Relaxed surfaces of FeCo10B3 (Fm-3m)

Miller indices refer to the conventional cell with roughly a = 10.4 Å. A slab's termination, or an adsorbate's site, needn't be the most stable one. Unless it was free, the lattice is the bulk crystal's, which may come from another functional.

A (111) slab (12 B, 40 Co and 4 Fe atoms, net moment 71 μB), relaxed in r2SCAN with the first 18 atoms held:
56
Lattice="7.315 0 0 -3.6575 6.335 0 0 0 25.4362" pbc="T T F"
Co 0 2.02 11.614
Co -1.908 5.325 11.614
Co 1.908 5.325 11.614
Co 3.657 0.688 11.873
Co 2.424 2.824 11.873
Co 4.891 2.824 11.873
B 1.62 0.935 12.223
B 5.695 0.935 12.223
B 3.657 4.464 12.223
Fe 0 4.223 12.394
Co 0 0 13.043
Co -1.191 2.112 13.887
Co 1.191 2.112 13.887
Co -2.424 4.248 13.887
Co 2.424 4.248 13.887
Co -1.233 6.311 13.887
Co 1.233 6.311 13.887
Co 0 4.223 14.731
Co 3.657 2.112 7.075
Co 2.474 0.085 7.966
Co 4.841 0.085 7.966
Co 1.311 2.099 7.966
Co 6.004 2.099 7.966
Co 2.495 4.15 7.966
Co 4.82 4.15 7.966
Co 0 0 8.63
Fe 3.657 2.112 9.392
B 0 1.877 9.563
B -2.032 5.396 9.563
B 2.032 5.396 9.563
Co -1.23 3.513 9.936
Co 1.23 3.513 9.936
Co 0 5.643 9.936
Co 1.727 0.997 10.184
Co 5.588 0.997 10.184
Co 3.657 4.341 10.184
Fe 0 0 15.362
B -1.625 3.285 15.582
B 1.625 3.285 15.582
B 0 6.099 15.582
Co 2.406 1.389 15.929
Co 4.909 1.389 15.929
Co 3.657 3.556 15.929
Co 0 2.175 16.123
Co -1.774 5.247 16.123
Co 1.774 5.247 16.123
Co -1.581 3.311 17.606
Co 1.581 3.311 17.606
Co 0 6.048 17.606
Co 1.269 0.733 17.831
Co 6.046 0.733 17.831
Co 3.657 4.87 17.831
Fe 3.657 2.112 18.025
B 0 2.239 18.128
B -1.718 5.215 18.128
B 1.718 5.215 18.128

A (111) slab (12 B, 40 Co and 4 Fe atoms, net moment 71.7 μB), relaxed in r2SCAN with the first 22 atoms held:
56
Lattice="7.315 0 0 -3.6575 6.335 0 0 0 25.2413" pbc="T T F"
Co 1.908 1.102 10.77
Co 5.407 1.102 10.77
Co 3.657 4.131 10.77
Co 0 2.799 11.029
Co -1.233 4.935 11.029
Co 1.233 4.935 11.029
B 3.657 0.241 11.379
B 2.038 3.047 11.379
B 5.277 3.047 11.379
Fe 0 0 11.55
Co 3.657 2.112 12.199
Co 2.424 0.024 13.043
Co 4.891 0.024 13.043
Co 1.233 2.087 13.043
Co 6.082 2.087 13.043
Co 2.467 4.223 13.043
Co 4.848 4.223 13.043
Co 0 0 13.887
Fe 3.657 2.112 14.536
B 0 1.871 14.706
B -2.038 5.4 14.706
B 2.038 5.4 14.706
Co -1.185 2.183 7.15
Co 1.185 2.183 7.15
Co -2.359 4.217 7.15
Co 2.359 4.217 7.15
Co -1.174 6.27 7.15
Co 1.174 6.27 7.15
Co 3.657 2.112 7.837
Fe 0 4.223 8.181
B 2.049 1.183 8.737
B 5.266 1.183 8.737
B 3.657 3.969 8.737
Co 0 1.405 9.112
Co -2.441 5.632 9.112
Co 2.441 5.632 9.112
Co 3.657 0.037 9.324
Co 1.861 3.149 9.324
Co 5.454 3.149 9.324
Co -1.255 3.499 15.069
Co 1.255 3.499 15.069
Co 0 5.672 15.069
Co 1.768 1.02 15.306
Co 5.547 1.02 15.306
Co 3.657 4.294 15.306
Co 0 1.935 16.74
Co -1.982 5.367 16.74
Co 1.982 5.367 16.74
Co 3.657 0.66 16.983
Co 2.4 2.837 16.983
Co 4.915 2.837 16.983
Fe 0 4.223 17.203
B 1.68 0.97 17.361
B 5.635 0.97 17.361
B 3.657 4.395 17.361
Co 0 0 18.074

A (110) slab (18 B, 60 Co and 6 Fe atoms, net moment 107.3 μB), relaxed in r2SCAN with the first 28 atoms held:
84
Lattice="7.315 0 0 0 10.345 0 0 0 23.9216" pbc="T T F"
Co 1.908 1.237 10.727
Co 5.407 1.237 10.727
B 3.657 2.291 10.727
Fe 0 2.586 10.727
Co 1.191 5.172 10.727
Co 6.124 5.172 10.727
Fe 0 7.759 10.727
B 3.657 8.054 10.727
Co 1.908 9.108 10.727
Co 5.407 9.108 10.727
Co 0 0 11.918
Co 2.424 3.428 11.961
Co 4.891 3.428 11.961
Co 2.424 6.917 11.961
Co 4.891 6.917 11.961
B 2.038 0 12.347
B 5.277 0 12.347
Co 3.657 1.237 12.477
Co 3.657 9.108 12.477
Co 0 3.936 12.636
Co 0 6.409 12.636
B 1.62 5.172 12.765
B 5.695 5.172 12.765
Co 1.233 1.744 13.152
Co 6.082 1.744 13.152
Co 3.657 5.172 13.194
Co 1.233 8.601 13.152
Co 6.082 8.601 13.152
Co 2.532 0 7.132
Co 4.783 0 7.132
B 0 2.818 7.138
Co 1.673 3.915 7.09
Co 5.642 3.915 7.09
Co 1.673 6.43 7.09
Co 5.642 6.43 7.09
B 0 7.527 7.138
Fe 3.657 2.584 7.232
Fe 3.657 7.761 7.232
Co 3.657 5.172 8.03
Co 1.255 1.72 8.22
Co 6.06 1.72 8.22
Co 1.255 8.625 8.22
Co 6.06 8.625 8.22
B 1.614 5.172 8.658
B 5.701 5.172 8.658
Co 0 3.928 8.845
Co 0 6.417 8.845
Co 3.657 1.231 9.032
Co 3.657 9.114 9.032
B 2.021 0 9.13
B 5.294 0 9.13
Co 0 0 9.496
Co 2.454 3.46 9.474
Co 4.861 3.46 9.474
Co 2.454 6.885 9.474
Co 4.861 6.885 9.474
Co 2.486 0 14.377
Co 4.829 0 14.377
Fe 3.657 2.589 14.385
B 0 2.859 14.401
Co 1.724 3.945 14.393
Co 5.591 3.945 14.393
Co 1.724 6.4 14.393
Co 5.591 6.4 14.393
B 0 7.486 14.401
Fe 3.657 7.756 14.385
Co 1.263 1.717 15.61
Co 6.052 1.717 15.61
Co 3.657 5.172 15.571
Co 1.263 8.628 15.61
Co 6.052 8.628 15.61
B 1.595 5.172 16.086
B 5.72 5.172 16.086
Co 0 3.903 16.184
Co 0 6.441 16.184
Co 3.657 1.24 16.31
Co 3.657 9.105 16.31
B 2.057 0 16.398
B 5.258 0 16.398
Co 0 0 16.569
Co 2.48 3.382 16.64
Co 4.835 3.382 16.64
Co 2.48 6.963 16.64
Co 4.835 6.963 16.64

A (100) slab (12 B, 40 Co and 4 Fe atoms, net moment 70.6 μB), relaxed in r2SCAN with the first 23 atoms held:
56
Lattice="7.315 0 0 0 7.315 0 0 0 23.2481" pbc="T T F"
Co 3.657 1.908 9.769
Co 1.908 3.657 9.769
Co 5.407 3.657 9.769
Co 3.657 5.407 9.769
Co 2.467 0 11.006
Co 4.848 0 11.006
B 2.038 2.038 11.006
B 5.277 2.038 11.006
Co 0 2.467 11.006
Co 0 4.848 11.006
B 2.038 5.277 11.006
B 5.277 5.277 11.006
Co 3.657 1.908 12.242
Co 1.908 3.657 12.242
Co 5.407 3.657 12.242
Co 3.657 5.407 12.242
Co 1.233 1.233 12.75
Co 6.082 1.233 12.75
Co 1.233 6.082 12.75
Co 6.082 6.082 12.75
B 3.657 3.657 13.297
Fe 3.657 0 13.592
Fe 0 3.657 13.592
Co 1.839 0 7.127
Co 5.476 0 7.127
Co 0 1.839 7.127
Co 0 5.476 7.127
Co 2.412 2.412 7.574
Co 4.903 2.412 7.574
Co 2.412 4.903 7.574
Co 4.903 4.903 7.574
B 0 0 8.019
Fe 3.657 0 8.515
Fe 0 3.657 8.515
B 3.657 3.657 8.754
Co 1.224 1.224 9.226
Co 6.091 1.224 9.226
Co 1.224 6.091 9.226
Co 6.091 6.091 9.226
B 0 0 13.948
Co 2.429 2.429 14.371
Co 4.886 2.429 14.371
Co 2.429 4.886 14.371
Co 4.886 4.886 14.371
Co 1.734 0 15.054
Co 5.581 0 15.054
Co 0 1.734 15.054
Co 0 5.581 15.054
B 1.655 1.655 16.047
B 5.66 1.655 16.047
B 1.655 5.66 16.047
B 5.66 5.66 16.047
Co 3.657 1.268 16.061
Co 1.268 3.657 16.061
Co 6.047 3.657 16.061
Co 3.657 6.047 16.061
